Relaxed structures: Fd-3m LuIr2(110) on Fm-3m Na2S(110)

3 cells of LuIr2(110) on 4 of Na2S(110), with [1-1-2] along [1-10]; the film is strained by +0.6% and +0.6% in the plane and −0.3% along its normal. The learned potential PET-MAD placed the film on the substrate, for up to three pairs of terminations. DFT then relaxed up to 6 Å on each side of the interface, with the rest of the substrate held and the rest of the film rigid, and the same atoms of each slab alone.

The interface (60 Ir, 30 Lu, 64 Na and 32 S atoms), relaxed in r2SCAN+rVV10:
186
Lattice="9.1583 0 0 0 12.9517 0 0 0 43.2" pbc="T T F"
Na 0.003 1.747 6.908
Na 4.582 1.747 6.908
S 2.295 3.237 6.936
S 6.874 3.237 6.936
Na 0.004 4.723 6.915
Na 4.583 4.723 6.915
Na 0.003 8.223 6.908
Na 4.582 8.223 6.908
S 2.295 9.713 6.936
S 6.874 9.713 6.936
Na 0.004 11.199 6.915
Na 4.583 11.199 6.915
S 0 0.001 9.089
S 4.579 0.001 9.089
S 0 6.477 9.089
S 4.579 6.477 9.089
Na 2.29 1.627 9.169
Na 6.869 1.627 9.169
Na 2.289 4.849 9.166
Na 6.868 4.849 9.166
Na 2.29 8.103 9.169
Na 6.869 8.103 9.169
Na 2.289 11.325 9.166
Na 6.868 11.325 9.166
Na 0 1.619 11.437
Na 4.579 1.619 11.437
S 2.29 3.238 11.437
S 6.869 3.238 11.437
Na 0 4.857 11.437
Na 4.579 4.857 11.437
Na 0 8.095 11.437
Na 4.579 8.095 11.437
S 2.29 9.714 11.437
S 6.869 9.714 11.437
Na 0 11.333 11.437
Na 4.579 11.333 11.437
S 0 0 13.727
S 4.579 0 13.727
Na 2.29 1.619 13.727
Na 6.869 1.619 13.727
Na 2.29 4.857 13.727
Na 6.869 4.857 13.727
S 0 6.476 13.727
S 4.579 6.476 13.727
Na 2.29 8.095 13.727
Na 6.869 8.095 13.727
Na 2.29 11.333 13.727
Na 6.869 11.333 13.727
Na 0 1.619 16.016
Na 4.579 1.619 16.016
S 2.29 3.238 16.016
S 6.869 3.238 16.016
Na 0 4.857 16.016
Na 4.579 4.857 16.016
Na 0 8.095 16.016
Na 4.579 8.095 16.016
S 2.29 9.714 16.016
S 6.869 9.714 16.016
Na 0 11.333 16.016
Na 4.579 11.333 16.016
S 0 0 18.306
S 4.579 0 18.306
Na 2.29 1.619 18.306
Na 6.869 1.619 18.306
Na 2.29 4.857 18.306
Na 6.869 4.857 18.306
S 0 6.476 18.306
S 4.579 6.476 18.306
Na 2.29 8.095 18.306
Na 6.869 8.095 18.306
Na 2.29 11.333 18.306
Na 6.869 11.333 18.306
Na 0.043 4.932 20.518
Na 4.497 8.144 20.468
Na 0.02 8.237 20.473
Na 4.511 11.299 20.462
Na 0.024 1.628 20.601
Na 4.604 1.67 20.559
S 7.001 3.175 20.629
S 2.346 3.354 20.602
S 6.736 9.643 20.613
S 2.268 9.713 20.554
Na 8.857 11.366 20.701
Na 4.843 4.748 20.86
S 0.293 6.742 22.648
S 4.189 12.836 22.638
Na 2.258 1.68 22.748
Na 7.012 7.779 22.74
Na 1.897 11.327 22.665
S 9.036 0.048 22.951
Na 2.514 5.16 22.998
Na 6.581 1.334 23.114
Na 2.545 8.445 23.179
Na 5.858 10.725 23.24
Na 8.429 4.176 23.275
S 5.408 5.561 23.654
Ir 0.188 7.643 24.824
Ir 3.522 12.21 24.798
Ir 4.954 7.541 24.892
Ir 8.1 11.982 24.856
Ir 6.118 3.673 24.95
Ir 1.982 3.259 25.053
Lu 0.961 0.782 25.787
Ir 4.118 9.882 25.897
Lu 4.161 1.764 25.996
Lu 7.176 6.091 26.029
Lu 7.139 9.338 26.042
Lu 1.087 10.388 26.022
Ir 7.097 1.282 26.105
Ir 8.635 3.42 26.139
Lu 3.979 5.068 26.089
Ir 2.551 7.767 26.122
Ir 5.727 11.948 26.125
Ir 1.02 5.561 26.157
Ir 0.272 7.759 27.428
Ir 3.325 12.041 27.379
Ir 6.416 3.371 27.501
Ir 4.784 7.85 27.472
Ir 7.947 12.114 27.451
Ir 1.667 3.451 27.556
Lu 5.627 0.718 28.672
Ir 2.626 1.249 28.657
Lu 8.682 1.785 28.654
Ir 4.075 3.43 28.686
Lu 8.639 5.04 28.708
Ir 5.59 5.609 28.654
Lu 2.512 6.151 28.711
Ir 7.139 7.74 28.685
Lu 2.57 9.387 28.674
Ir 8.709 9.909 28.706
Lu 5.61 10.456 28.652
Ir 1.073 12.045 28.68
Ir 4.848 7.746 30.04
Ir 7.904 12.053 30.037
Ir 1.813 3.398 30.076
Ir 6.347 3.434 30.056
Ir 0.216 7.788 30.075
Ir 3.303 12.091 30.064
Lu 1.032 0.732 31.313
Ir 7.138 1.272 31.313
Lu 4.084 1.812 31.312
Ir 8.662 3.43 31.312
Lu 4.085 5.049 31.313
Ir 1.032 5.589 31.313
Lu 7.136 6.13 31.312
Ir 2.557 7.748 31.312
Lu 7.138 9.366 31.313
Ir 4.085 9.906 31.313
Lu 1.031 10.447 31.312
Ir 5.61 12.065 31.312
Ir 1.8 3.428 32.639
Ir 6.371 3.431 32.641
Ir 0.265 7.748 32.641
Ir 4.852 7.746 32.639
Ir 3.318 12.065 32.641
Ir 7.905 12.063 32.639
Lu 5.636 0.717 33.832
Lu 8.641 1.83 33.829
Lu 8.689 5.034 33.832
Lu 2.536 6.147 33.829
Lu 2.583 9.352 33.832
Lu 5.589 10.465 33.829
Ir 2.565 1.273 33.874
Ir 4.086 3.437 33.873
Ir 5.618 5.59 33.874
Ir 7.139 7.754 33.873
Ir 8.671 9.908 33.874
Ir 1.034 12.071 33.873
Ir 1.879 3.371 35.351
Ir 6.295 3.492 35.357
Ir 4.932 7.688 35.351
Ir 0.19 7.809 35.357
Ir 7.985 12.005 35.351
Ir 3.243 12.126 35.357
Ir 7.142 1.271 36.253
Ir 8.667 3.43 36.252
Ir 1.036 5.589 36.253
Ir 2.562 7.747 36.252
Ir 4.089 9.906 36.253
Ir 5.614 12.064 36.252
Lu 0.937 0.804 36.356
Lu 4.188 1.745 36.358
Lu 3.99 5.121 36.356
Lu 7.241 6.062 36.358
Lu 7.043 9.438 36.356
Lu 1.135 10.379 36.358

The strained slab of Fd-3m LuIr2(110) alone (60 Ir and 30 Lu atoms), relaxed in r2SCAN+rVV10:
90
Lattice="9.1583 0 0 0 12.9517 0 0 0 25.6" pbc="T T F"
Ir 1.962 3.33 7.107
Ir 6.182 3.526 7.107
Ir 5.015 7.647 7.107
Ir 0.076 7.844 7.107
Ir 8.068 11.964 7.107
Ir 3.129 12.16 7.107
Lu 0.962 0.767 8.084
Lu 4.129 1.772 8.084
Lu 4.014 5.085 8.083
Lu 7.182 6.089 8.084
Lu 7.067 9.402 8.084
Lu 1.077 10.406 8.084
Ir 8.652 3.428 8.234
Ir 2.546 7.746 8.233
Ir 5.599 12.063 8.234
Ir 7.125 1.27 8.254
Ir 1.019 5.588 8.254
Ir 4.072 9.905 8.254
Ir 1.758 3.42 9.611
Ir 6.386 3.438 9.611
Ir 4.811 7.738 9.611
Ir 0.281 7.755 9.611
Ir 3.333 12.073 9.611
Ir 7.864 12.055 9.611
Lu 5.605 0.726 10.791
Lu 8.644 1.815 10.791
Lu 8.658 5.043 10.791
Lu 2.539 6.132 10.791
Lu 2.553 9.36 10.791
Lu 5.591 10.45 10.791
Ir 2.547 1.271 10.87
Ir 4.072 3.43 10.865
Ir 5.6 5.588 10.87
Ir 7.125 7.748 10.864
Ir 8.652 9.905 10.87
Ir 1.019 12.065 10.864
Ir 1.801 3.44 12.202
Ir 6.341 3.418 12.204
Ir 0.236 7.735 12.203
Ir 4.853 7.757 12.202
Ir 3.289 12.052 12.204
Ir 7.906 12.075 12.202
Lu 1.02 0.731 13.466
Ir 7.126 1.271 13.466
Lu 4.072 1.811 13.466
Ir 8.65 3.429 13.466
Lu 4.073 5.048 13.466
Ir 1.02 5.588 13.466
Lu 7.124 6.128 13.466
Ir 2.545 7.747 13.466
Lu 7.126 9.365 13.466
Ir 4.073 9.905 13.466
Lu 1.019 10.446 13.466
Ir 5.598 12.064 13.466
Ir 1.787 3.427 14.792
Ir 6.359 3.429 14.794
Ir 0.253 7.747 14.794
Ir 4.84 7.744 14.792
Ir 3.306 12.064 14.794
Ir 7.893 12.062 14.792
Lu 5.624 0.716 15.985
Ir 2.553 1.272 16.027
Lu 8.629 1.829 15.982
Ir 4.074 3.435 16.026
Lu 8.677 5.033 15.985
Ir 5.606 5.589 16.027
Lu 2.524 6.146 15.982
Ir 7.127 7.753 16.026
Lu 2.571 9.35 15.985
Ir 8.658 9.907 16.027
Lu 5.577 10.464 15.982
Ir 1.021 12.07 16.026
Ir 1.867 3.369 17.504
Ir 6.283 3.491 17.51
Ir 4.92 7.687 17.504
Ir 0.178 7.808 17.51
Ir 7.973 12.004 17.504
Ir 3.231 12.125 17.51
Ir 7.13 1.27 18.406
Ir 8.655 3.429 18.405
Ir 1.024 5.587 18.406
Ir 2.549 7.746 18.405
Ir 4.077 9.905 18.406
Ir 5.602 12.063 18.405
Lu 0.925 0.803 18.509
Lu 4.176 1.744 18.511
Lu 3.978 5.12 18.509
Lu 7.229 6.061 18.511
Lu 7.03 9.437 18.509
Lu 1.123 10.378 18.511

The interface (60 Ir, 30 Lu, 64 Na and 32 S atoms), relaxed in r2SCAN+rVV10:
186
Lattice="9.1583 0 0 0 12.9517 0 0 0 44.8" pbc="T T F"
Na 0.003 1.747 7.203
Na 4.582 1.747 7.203
S 2.295 3.237 7.232
S 6.874 3.237 7.232
Na 0.004 4.723 7.21
Na 4.583 4.723 7.21
Na 0.003 8.223 7.203
Na 4.582 8.223 7.203
S 2.295 9.713 7.232
S 6.874 9.713 7.232
Na 0.004 11.199 7.21
Na 4.583 11.199 7.21
S 0 0.001 9.384
S 4.579 0.001 9.384
S 0 6.477 9.384
S 4.579 6.477 9.384
Na 2.29 1.627 9.464
Na 6.869 1.627 9.464
Na 2.289 4.849 9.462
Na 6.868 4.849 9.462
Na 2.29 8.103 9.464
Na 6.869 8.103 9.464
Na 2.289 11.325 9.462
Na 6.868 11.325 9.462
Na 0 1.619 11.733
Na 4.579 1.619 11.733
S 2.29 3.238 11.733
S 6.869 3.238 11.733
Na 0 4.857 11.733
Na 4.579 4.857 11.733
Na 0 8.095 11.733
Na 4.579 8.095 11.733
S 2.29 9.714 11.733
S 6.869 9.714 11.733
Na 0 11.333 11.733
Na 4.579 11.333 11.733
S 0 0 14.022
S 4.579 0 14.022
Na 2.29 1.619 14.022
Na 6.869 1.619 14.022
Na 2.29 4.857 14.022
Na 6.869 4.857 14.022
S 0 6.476 14.022
S 4.579 6.476 14.022
Na 2.29 8.095 14.022
Na 6.869 8.095 14.022
Na 2.29 11.333 14.022
Na 6.869 11.333 14.022
Na 0 1.619 16.312
Na 4.579 1.619 16.312
S 2.29 3.238 16.312
S 6.869 3.238 16.312
Na 0 4.857 16.312
Na 4.579 4.857 16.312
Na 0 8.095 16.312
Na 4.579 8.095 16.312
S 2.29 9.714 16.312
S 6.869 9.714 16.312
Na 0 11.333 16.312
Na 4.579 11.333 16.312
S 0 0 18.601
S 4.579 0 18.601
Na 2.29 1.619 18.601
Na 6.869 1.619 18.601
Na 2.29 4.857 18.601
Na 6.869 4.857 18.601
S 0 6.476 18.601
S 4.579 6.476 18.601
Na 2.29 8.095 18.601
Na 6.869 8.095 18.601
Na 2.29 11.333 18.601
Na 6.869 11.333 18.601
Na 0.046 4.68 20.75
Na 4.56 4.768 20.667
Na 4.58 1.614 20.796
S 2.337 3.151 20.849
Na 0.003 7.965 20.829
Na 0.079 11.284 20.848
Na 4.629 11.278 20.757
S 6.817 3.355 20.874
S 7.003 9.637 20.874
S 2.309 9.723 20.911
Na 9.068 1.664 21.222
Na 4.681 8.163 21.246
S 4.841 0.01 22.883
S 0.28 6.126 22.92
Na 6.837 11.234 22.942
Na 2.626 4.7 23.06
Na 1.93 8.174 23.147
Na 6.32 2.336 23.282
Na 6.866 5.326 23.381
Na 2.886 11.104 23.407
S 8.595 0.337 23.803
Na 2.401 1.122 23.817
S 4.434 6.967 23.832
Na 7.989 8.422 23.95
Ir 0.423 4.821 24.925
Ir 6.214 0.155 24.951
Ir 3.765 8.921 25.077
Lu 8.557 2.106 25.971
Lu 2.506 6.463 26.113
Lu 8.738 11.796 26.104
Ir 1.091 9.052 26.181
Lu 5.545 10.728 26.216
Ir 5.635 2.574 26.252
Ir 7.204 4.664 26.265
Lu 5.707 7.322 26.264
Ir 2.602 11.211 26.315
Ir 4.093 0.418 26.394
Lu 2.539 3.199 26.398
Ir 8.699 6.904 26.356
Ir 1.717 0.464 27.326
Ir 7.94 9.131 27.348
Ir 4.9 4.72 27.421
Ir 6.53 0.491 27.476
Ir 0.305 4.72 27.509
Ir 3.25 9.071 27.573
Ir 5.65 9.077 28.747
Ir 8.708 0.465 28.837
Lu 4.159 2.027 28.805
Lu 7.199 3.113 28.766
Ir 2.592 4.809 28.791
Lu 7.202 6.359 28.815
Ir 4.136 6.905 28.76
Lu 1.053 7.45 28.798
Lu 1.046 10.696 28.76
Ir 7.162 11.24 28.79
Lu 4.122 11.773 28.818
Ir 1.068 2.583 28.852
Ir 1.877 0.402 30.022
Ir 4.915 4.719 30.041
Ir 7.96 9.055 30.019
Ir 6.392 0.431 30.051
Ir 0.297 4.728 30.072
Ir 3.353 9.09 30.071
Ir 4.127 0.43 31.376
Lu 8.708 2.049 31.377
Ir 5.655 2.589 31.377
Lu 2.601 3.13 31.377
Ir 7.18 4.748 31.376
Lu 2.603 6.366 31.377
Ir 8.708 6.906 31.377
Lu 5.654 7.447 31.377
Ir 1.074 9.065 31.376
Lu 5.655 10.684 31.377
Ir 2.603 11.224 31.377
Lu 8.707 11.764 31.377
Ir 6.445 0.414 32.637
Ir 0.34 4.731 32.637
Ir 3.392 9.048 32.637
Ir 1.836 0.429 32.72
Ir 4.889 4.747 32.72
Ir 7.942 9.064 32.72
Ir 8.717 0.44 33.98
Lu 4.101 2.069 33.965
Ir 1.083 2.582 33.982
Lu 7.169 3.138 33.957
Ir 2.612 4.757 33.98
Lu 7.154 6.387 33.965
Ir 4.136 6.899 33.982
Lu 1.064 7.456 33.957
Ir 5.665 9.075 33.98
Lu 1.049 10.704 33.965
Ir 7.189 11.217 33.982
Lu 4.116 11.773 33.957
Ir 6.381 0.454 35.179
Ir 0.276 4.771 35.179
Ir 3.328 9.089 35.179
Ir 1.761 0.486 35.492
Ir 4.814 4.803 35.492
Ir 7.867 9.12 35.492
Ir 4.128 0.439 36.419
Ir 5.644 2.587 36.421
Ir 7.181 4.756 36.419
Ir 8.697 6.904 36.421
Ir 1.075 9.073 36.419
Ir 2.591 11.222 36.421
Lu 2.604 3.129 36.586
Lu 5.657 7.446 36.586
Lu 8.71 11.764 36.586
Lu 8.554 2.158 36.698
Lu 2.449 6.475 36.698
Lu 5.501 10.792 36.698
Ir 6.574 0.331 37.696
Ir 0.468 4.648 37.696
Ir 3.521 8.965 37.696

The strained slab of Fd-3m LuIr2(110) alone (60 Ir and 30 Lu atoms), relaxed in r2SCAN+rVV10:
90
Lattice="9.1583 0 0 0 12.9517 0 0 0 25.92" pbc="T T F"
Ir 6.669 0.223 6.639
Ir 0.564 4.542 6.639
Ir 3.617 8.859 6.639
Lu 8.608 2.097 7.684
Lu 2.503 6.414 7.684
Lu 5.556 10.731 7.684
Lu 2.645 3.08 7.835
Lu 5.698 7.398 7.835
Lu 8.751 11.715 7.835
Ir 4.188 0.374 7.899
Ir 5.706 2.525 7.89
Ir 7.24 4.692 7.898
Ir 8.759 6.842 7.891
Ir 1.135 9.009 7.898
Ir 2.653 11.159 7.891
Ir 1.861 0.392 8.969
Ir 4.913 4.71 8.968
Ir 7.966 9.027 8.968
Ir 6.444 0.41 9.156
Ir 0.337 4.725 9.156
Ir 3.39 9.042 9.156
Ir 8.753 0.407 10.367
Lu 4.177 2.003 10.37
Ir 1.121 2.539 10.381
Lu 7.216 3.09 10.379
Ir 2.647 4.724 10.367
Lu 7.229 6.32 10.37
Ir 4.174 6.856 10.381
Lu 1.11 7.407 10.379
Ir 5.7 9.042 10.367
Lu 1.124 10.637 10.37
Ir 7.227 11.174 10.381
Lu 4.163 11.724 10.379
Ir 1.904 0.366 11.633
Ir 4.956 4.683 11.633
Ir 8.009 9 11.633
Ir 6.437 0.388 11.666
Ir 0.332 4.707 11.666
Ir 3.385 9.024 11.666
Ir 4.176 0.383 12.976
Lu 8.757 2.002 12.976
Ir 5.704 2.542 12.976
Lu 2.65 3.083 12.976
Ir 7.229 4.7 12.976
Lu 2.652 6.319 12.976
Ir 8.757 6.859 12.976
Lu 5.703 7.4 12.976
Ir 1.123 9.018 12.976
Lu 5.704 10.636 12.976
Ir 2.652 11.177 12.976
Lu 8.756 11.717 12.976
Ir 6.494 0.366 14.236
Ir 0.389 4.684 14.236
Ir 3.442 9.001 14.236
Ir 1.885 0.382 14.319
Ir 4.938 4.7 14.319
Ir 7.991 9.017 14.319
Ir 8.767 0.393 15.58
Lu 4.151 2.022 15.565
Ir 1.132 2.535 15.581
Lu 7.218 3.091 15.557
Ir 2.661 4.71 15.58
Lu 7.203 6.34 15.565
Ir 4.185 6.852 15.581
Lu 1.113 7.408 15.557
Ir 5.714 9.027 15.58
Lu 1.098 10.657 15.565
Ir 7.238 11.169 15.581
Lu 4.165 11.726 15.557
Ir 6.43 0.407 16.779
Ir 0.325 4.724 16.779
Ir 3.377 9.042 16.779
Ir 1.81 0.439 17.091
Ir 4.863 4.756 17.091
Ir 7.916 9.073 17.091
Ir 4.177 0.392 18.019
Ir 5.693 2.54 18.021
Ir 7.23 4.709 18.019
Ir 8.746 6.857 18.021
Ir 1.124 9.026 18.019
Ir 2.641 11.174 18.021
Lu 2.653 3.082 18.185
Lu 5.706 7.399 18.185
Lu 8.759 11.716 18.185
Lu 8.603 2.111 18.297
Lu 2.498 6.428 18.297
Lu 5.55 10.745 18.297
Ir 6.623 0.283 19.295
Ir 0.517 4.601 19.295
Ir 3.57 8.918 19.295

The interface (60 Ir, 30 Lu, 64 Na and 32 S atoms), relaxed in r2SCAN+rVV10:
186
Lattice="9.1583 0 0 0 12.9517 0 0 0 43.2" pbc="T T F"
Na 0.003 1.747 6.642
Na 4.582 1.747 6.642
Na 0.004 4.723 6.648
Na 4.583 4.723 6.648
Na 0.003 8.223 6.642
Na 4.582 8.223 6.642
Na 0.004 11.199 6.648
Na 4.583 11.199 6.648
S 2.295 3.237 6.67
S 6.874 3.237 6.67
S 2.295 9.713 6.67
S 6.874 9.713 6.67
S 0 0.001 8.823
S 4.579 0.001 8.823
S 0 6.477 8.823
S 4.579 6.477 8.823
Na 2.29 1.627 8.903
Na 6.869 1.627 8.903
Na 2.289 4.849 8.9
Na 6.868 4.849 8.9
Na 2.29 8.103 8.903
Na 6.869 8.103 8.903
Na 2.289 11.325 8.9
Na 6.868 11.325 8.9
Na 0 1.619 11.171
Na 4.579 1.619 11.171
S 2.29 3.238 11.171
S 6.869 3.238 11.171
Na 0 4.857 11.171
Na 4.579 4.857 11.171
Na 0 8.095 11.171
Na 4.579 8.095 11.171
S 2.29 9.714 11.171
S 6.869 9.714 11.171
Na 0 11.333 11.171
Na 4.579 11.333 11.171
S 0 0 13.461
S 4.579 0 13.461
Na 2.29 1.619 13.461
Na 6.869 1.619 13.461
Na 2.29 4.857 13.461
Na 6.869 4.857 13.461
S 0 6.476 13.461
S 4.579 6.476 13.461
Na 2.29 8.095 13.461
Na 6.869 8.095 13.461
Na 2.29 11.333 13.461
Na 6.869 11.333 13.461
Na 0 1.619 15.75
Na 4.579 1.619 15.75
S 2.29 3.238 15.75
S 6.869 3.238 15.75
Na 0 4.857 15.75
Na 4.579 4.857 15.75
Na 0 8.095 15.75
Na 4.579 8.095 15.75
S 2.29 9.714 15.75
S 6.869 9.714 15.75
Na 0 11.333 15.75
Na 4.579 11.333 15.75
S 0 0 18.04
S 4.579 0 18.04
Na 2.29 1.619 18.04
Na 6.869 1.619 18.04
Na 2.29 4.857 18.04
Na 6.869 4.857 18.04
S 0 6.476 18.04
S 4.579 6.476 18.04
Na 2.29 8.095 18.04
Na 6.869 8.095 18.04
Na 2.29 11.333 18.04
Na 6.869 11.333 18.04
Na 4.585 1.636 20.179
Na 0.03 4.779 20.212
Na 9.128 8.166 20.227
Na 4.514 11.308 20.208
S 6.92 3.196 20.3
S 2.423 3.321 20.32
Na 4.708 4.88 20.329
Na 4.503 8.107 20.347
S 2.226 9.725 20.301
S 6.767 9.676 20.344
Na 8.962 11.36 20.507
Na 0.247 1.632 20.582
S 4.426 0.005 22.382
Na 2.289 5.147 22.372
S 0.027 6.455 22.396
Na 6.811 1.462 22.484
Na 6.96 7.842 22.472
Na 7.109 4.655 22.615
Na 2.132 8.186 22.612
Na 2.172 11.323 22.582
S 4.608 6.529 22.809
S 9.147 0.027 22.884
Na 3.56 2.417 22.933
Na 5.855 10.806 22.899
Ir 4.681 0.148 24.797
Ir 0.076 6.615 24.799
Lu 1.618 0.555 25.086
Lu 4.714 4.967 25.111
Lu 4.606 8.254 25.099
Lu 7.71 12.674 25.146
Ir 6.152 2.388 25.159
Ir 3.198 10.823 25.19
Lu 1.444 3.946 25.317
Ir 7.715 4.47 25.316
Ir 1.59 8.775 25.288
Lu 7.879 9.291 25.312
Ir 3.866 2.183 26.191
Ir 2.248 6.542 26.23
Ir 7.064 6.717 26.226
Ir 5.493 11.059 26.193
Ir 8.429 2.247 26.276
Ir 0.909 11.003 26.273
Ir 4.66 6.63 27.394
Ir 1.601 2.294 27.593
Ir 3.192 4.419 27.562
Ir 6.137 8.831 27.562
Ir 7.746 10.944 27.619
Lu 3.184 12.544 27.633
Ir 0.094 0.149 27.666
Lu 6.162 0.717 27.661
Lu 6.181 3.954 27.68
Lu 0.035 5.044 27.737
Lu 0.143 8.21 27.739
Lu 3.164 9.306 27.669
Ir 3.929 2.251 28.826
Ir 5.41 11.01 28.824
Ir 8.453 2.327 28.855
Ir 2.418 6.591 28.861
Ir 6.919 6.661 28.859
Ir 0.897 10.924 28.852
Ir 4.671 0.151 30.199
Lu 1.617 0.692 30.199
Ir 6.196 2.31 30.199
Lu 1.618 3.928 30.199
Ir 7.724 4.468 30.199
Lu 4.67 5.009 30.199
Ir 0.09 6.627 30.199
Lu 4.671 8.245 30.199
Ir 1.618 8.786 30.199
Lu 7.722 9.326 30.199
Ir 3.143 10.944 30.199
Lu 7.724 12.563 30.199
Ir 3.906 2.309 31.508
Ir 8.486 2.31 31.509
Ir 2.381 6.628 31.509
Ir 6.959 6.626 31.508
Ir 0.853 10.944 31.508
Ir 5.433 10.945 31.509
Ir 0.099 0.154 32.829
Ir 1.619 2.317 32.827
Ir 3.152 4.472 32.829
Ir 4.672 6.635 32.827
Ir 6.205 8.789 32.829
Ir 7.725 10.952 32.827
Lu 6.203 0.685 32.863
Lu 6.19 3.931 32.866
Lu 0.097 5.002 32.863
Lu 0.085 8.249 32.866
Lu 3.15 9.319 32.863
Lu 3.138 12.566 32.866
Ir 3.938 2.291 34.09
Ir 8.459 2.325 34.089
Ir 2.354 6.642 34.089
Ir 6.991 6.609 34.09
Ir 0.886 10.926 34.09
Ir 5.407 10.96 34.089
Ir 4.67 0.151 35.422
Ir 6.203 2.302 35.415
Ir 7.722 4.468 35.422
Ir 0.097 6.62 35.415
Ir 1.617 8.786 35.422
Ir 3.15 10.937 35.415
Lu 1.675 0.644 35.636
Lu 1.557 3.965 35.634
Lu 4.728 4.962 35.636
Lu 4.609 8.283 35.634
Lu 7.781 9.279 35.636
Lu 7.662 12.6 35.634
Ir 8.676 2.179 36.601
Ir 3.72 2.441 36.6
Ir 2.571 6.496 36.601
Ir 6.772 6.758 36.6
Ir 5.624 10.813 36.601
Ir 0.667 11.075 36.6

The strained slab of Fd-3m LuIr2(110) alone (60 Ir and 30 Lu atoms), relaxed in r2SCAN+rVV10:
90
Lattice="9.1583 0 0 0 12.9517 0 0 0 25.6" pbc="T T F"
Ir 4.673 0.148 7.145
Lu 1.709 0.628 7.128
Ir 6.199 2.307 7.13
Lu 1.531 3.987 7.129
Ir 7.726 4.466 7.145
Lu 4.762 4.945 7.128
Ir 0.093 6.624 7.13
Lu 4.584 8.305 7.129
Ir 1.62 8.783 7.145
Lu 7.814 9.262 7.129
Ir 3.146 10.942 7.13
Lu 7.637 12.622 7.129
Ir 8.549 2.263 8.12
Ir 3.848 2.35 8.12
Ir 2.444 6.58 8.12
Ir 6.901 6.667 8.12
Ir 5.496 10.898 8.12
Ir 0.795 10.984 8.12
Ir 0.1 0.151 9.568
Lu 6.162 0.712 9.596
Ir 1.619 2.314 9.566
Lu 6.237 3.903 9.596
Ir 3.153 4.468 9.568
Lu 0.056 5.029 9.596
Ir 4.672 6.632 9.566
Lu 0.131 8.22 9.596
Ir 6.206 8.785 9.568
Lu 3.109 9.346 9.596
Ir 7.725 10.949 9.566
Lu 3.184 12.538 9.596
Ir 3.957 2.28 10.751
Ir 8.438 2.332 10.75
Ir 2.333 6.649 10.75
Ir 7.01 6.598 10.751
Ir 0.905 10.915 10.751
Ir 5.386 10.966 10.75
Ir 4.674 0.148 12.124
Lu 1.619 0.689 12.124
Ir 6.198 2.307 12.124
Lu 1.621 3.925 12.124
Ir 7.726 4.466 12.124
Lu 4.672 5.006 12.124
Ir 0.093 6.624 12.124
Lu 4.674 8.243 12.124
Ir 1.621 8.783 12.124
Lu 7.725 9.323 12.124
Ir 3.146 10.941 12.124
Lu 7.726 12.56 12.124
Ir 3.908 2.306 13.432
Ir 8.489 2.307 13.433
Ir 2.383 6.625 13.433
Ir 6.961 6.623 13.432
Ir 0.856 10.941 13.432
Ir 5.436 10.942 13.433
Ir 0.102 0.152 14.754
Lu 6.205 0.682 14.788
Ir 1.622 2.314 14.752
Lu 6.193 3.929 14.791
Ir 3.154 4.469 14.754
Lu 0.1 4.999 14.788
Ir 4.675 6.632 14.752
Lu 0.087 8.246 14.791
Ir 6.207 8.786 14.754
Lu 3.152 9.317 14.788
Ir 7.728 10.949 14.752
Lu 3.14 12.563 14.791
Ir 3.941 2.288 16.015
Ir 8.462 2.322 16.014
Ir 2.356 6.64 16.014
Ir 6.994 6.606 16.015
Ir 0.888 10.923 16.015
Ir 5.409 10.957 16.014
Ir 4.672 0.148 17.346
Ir 6.205 2.299 17.34
Ir 7.725 4.465 17.346
Ir 0.1 6.617 17.34
Ir 1.619 8.783 17.346
Ir 3.153 10.934 17.34
Lu 1.678 0.641 17.561
Lu 1.559 3.962 17.559
Lu 4.731 4.959 17.561
Lu 4.612 8.28 17.559
Lu 7.783 9.276 17.561
Lu 7.665 12.597 17.559
Ir 8.679 2.176 18.526
Ir 3.722 2.438 18.525
Ir 2.573 6.493 18.526
Ir 6.775 6.755 18.525
Ir 5.626 10.81 18.526
Ir 0.669 11.072 18.525
